Relaxed crystal structures

LiMn3Ge2Te6 (C2/m), relaxed in r2SCAN:
{"group": "C2/m", "cell": {"a": 7.167, "b": 12.428, "c": 7.198, "beta": 109.67}, "sites": [["Ge", "4g", 0, 0.1673, 0], ["Li", "2b", 0, 0.5, 0], ["Mn", "2c", 0, 0, 0.5], ["Mn", "4h", 0, 0.671, 0.5], ["Te", "4i", 0.251, 0, 0.2665], ["Te", "8j", 0.2528, 0.3316, 0.2553]]}

LiMn4Ge3Te8 (P4mm), relaxed in r2SCAN:
{"group": "P4mm", "cell": {"a": 5.946, "c": 13.125}, "sites": [["Mn", "4d", 0.2497, 0.2497, 0], ["Te", "1a", 0, 0, 0.1298], ["Te", "1b", 0.5, 0.5, 0.1297], ["Te", "2c", 0.5, 0, 0.8705], ["Li", "1a", 0, 0, 0.3981], ["Ge", "1b", 0.5, 0.5, 0.4011], ["Te", "2c", 0.5, 0, 0.3759], ["Ge", "2c", 0.5, 0, 0.5783], ["Te", "1a", 0, 0, 0.6201], ["Te", "1b", 0.5, 0.5, 0.6103]]}

LiMn3Ge2Te6 (R-3m), relaxed in r2SCAN:
{"group": "R-3m", "cell": {"a": 4.12, "c": 61.54}, "sites": [["Mn", "3a", 0, 0, 0], ["Mn", "6c", 0, 0, 0.0541], ["Li", "3b", 0, 0, 0.5], ["Ge", "6c", 0, 0, 0.2223], ["Te", "6c", 0, 0, 0.3065], ["Te", "6c", 0, 0, 0.4132], ["Te", "6c", 0, 0, 0.1371]]}

LiMn9Ge8Te18 (Cmmm), relaxed in r2SCAN:
{"group": "Cmmm", "cell": {"a": 5.969, "b": 57.081, "c": 5.969}, "sites": [["Li", "2a", 0, 0, 0], ["Mn", "2c", 0.5, 0, 0.5], ["Te", "2b", 0.5, 0, 0], ["Te", "2d", 0, 0, 0.5], ["Te", "4i", 0, 0.0525, 0], ["Te", "4j", 0, 0.4486, 0.5], ["Ge", "4j", 0, 0.0534, 0.5], ["Ge", "4i", 0, 0.4466, 0], ["Ge", "4i", 0, 0.1002, 0], ["Ge", "4j", 0, 0.3996, 0.5], ["Te", "4j", 0, 0.1047, 0.5], ["Te", "4i", 0, 0.3953, 0], ["Te", "4i", 0, 0.1624, 0], ["Te", "4j", 0, 0.3376, 0.5], ["Mn", "16r", 0.25, 0.1921, 0.25], ["Te", "4j", 0, 0.2218, 0.5], ["Te", "4i", 0, 0.2782, 0]]}

TiMnGe (P-62m), relaxed in revTPSS:
{"group": "P-62m", "cell": {"a": 6.591, "c": 3.206}, "sites": [["Ti", "3g", 0.5988, 0, 0.5], ["Mn", "3f", 0.2603, 0, 0], ["Ge", "2c", "1/3", "2/3", 0], ["Ge", "1b", 0, 0, 0.5]]}

Ti3Mn3GaGe2 (P-62m), relaxed in r2SCAN:
{"group": "P-62m", "cell": {"a": 6.64, "c": 3.593}, "sites": [["Ti", "3g", 0.5844, 0, 0.5], ["Mn", "3f", 0.2534, 0, 0], ["Ge", "2c", "1/3", "2/3", 0], ["Ga", "1b", 0, 0, 0.5]]}
